Relaxed point defects in Ac3Bi2Ga3O12 (Ia-3d)

Each is one defect in a periodic cell, named by the atoms that it adds and removes. Nearby atoms may have rearranged, and its site needn't be the most stable one. Unless it was free, the lattice is the bulk crystal's, which may come from another functional.

One Ga vacancy (Ac12Bi8Ga11O48, net moment 0.9 μB), relaxed in r2SCAN:
79
Lattice="6.7478 6.7478 -6.7478 6.7478 6.7478 6.7478 6.7478 -6.7478 6.7478" pbc="T T T"
O 7.924 4.147 -3.863
Ac 8.545 6.772 -3.376
Bi 10.067 3.387 -3.347
O 10.163 5.28 -2.415
O 6.278 5.995 -2.179
Ac 6.754 3.447 -1.719
O 9.302 2.825 -1.259
O 10.9 9.658 -1.218
O 4.219 3.871 -1.149
O 8.919 7.262 -0.768
O 12.703 4.579 -0.478
Ga 10.127 1.677 -0.068
Bi 0.03 -0.004 0.012
Ac 3.36 1.733 0.002
Ac 10.137 5.061 -0.023
Ga 10.132 8.451 -0.003
O 6.083 1.985 0.405
O 7.481 4.529 0.44
O 12.694 11.314 0.473
O 8.823 0.465 0.592
O 2.258 -0.47 0.707
O 11.322 7.245 0.776
O 10.877 2.865 1.155
Ga 6.753 3.309 1.653
Ac 13.492 3.383 1.68
Ga 13.484 10.118 1.687
O 6.651 -0.842 1.789
O 13.041 0.796 2.167
O 3.427 1.505 2.4
O 13.934 5.868 2.412
O 10.58 -1.167 2.585
O 9.635 5.575 2.596
O 5.515 4.088 2.821
O 7.92 2.553 2.861
O 12.3 9.317 2.923
Bi 16.823 3.39 3.33
Ac 11.775 6.752 3.322
Bi 10.105 -3.34 3.388
Ac 8.335 0.013 3.407
Ga 11.811 0.029 3.366
Bi 10.096 3.354 3.35
Ga 8.416 6.761 3.37
Ga 15.186 6.675 3.468
O 7.92 -2.59 3.849
O 12.195 4.14 3.826
O 14.673 2.696 3.863
O 10.588 1.22 4.153
O 9.646 7.947 4.16
O 16.452 5.612 4.301
O 7.181 5.988 4.553
O 13.924 7.465 4.749
O 6.691 0.947 4.863
Ac 6.734 3.354 5.05
Ga 13.434 3.432 5.025
Ga 6.72 -3.37 5.069
O 9.422 3.891 5.533
O 8.971 -0.457 5.982
O 11.526 6.32 6.041
O 18.12 7.202 6.008
O 14.204 4.727 6.17
O 7.527 -4.568 6.283
O 12.752 2.218 6.275
Bi 13.516 0.04 6.724
Ac 10.097 1.714 6.748
Bi 13.559 6.733 6.701
Ga 10.168 -1.634 6.768
Bi 6.813 0.046 6.76
Ac 16.914 5.049 6.769
Ga 10.219 5.07 6.754
O 7.576 2.216 7.258
O 11.358 -0.398 7.538
O 16.083 2.939 7.946
O 10.964 3.859 7.946
O 9.323 -2.794 7.952
Ac 13.485 3.389 8.436
O 13.955 0.8 8.915
O 9.578 1.101 9.341
Ac 11.796 0.015 10.11
O 12.279 2.594 10.595
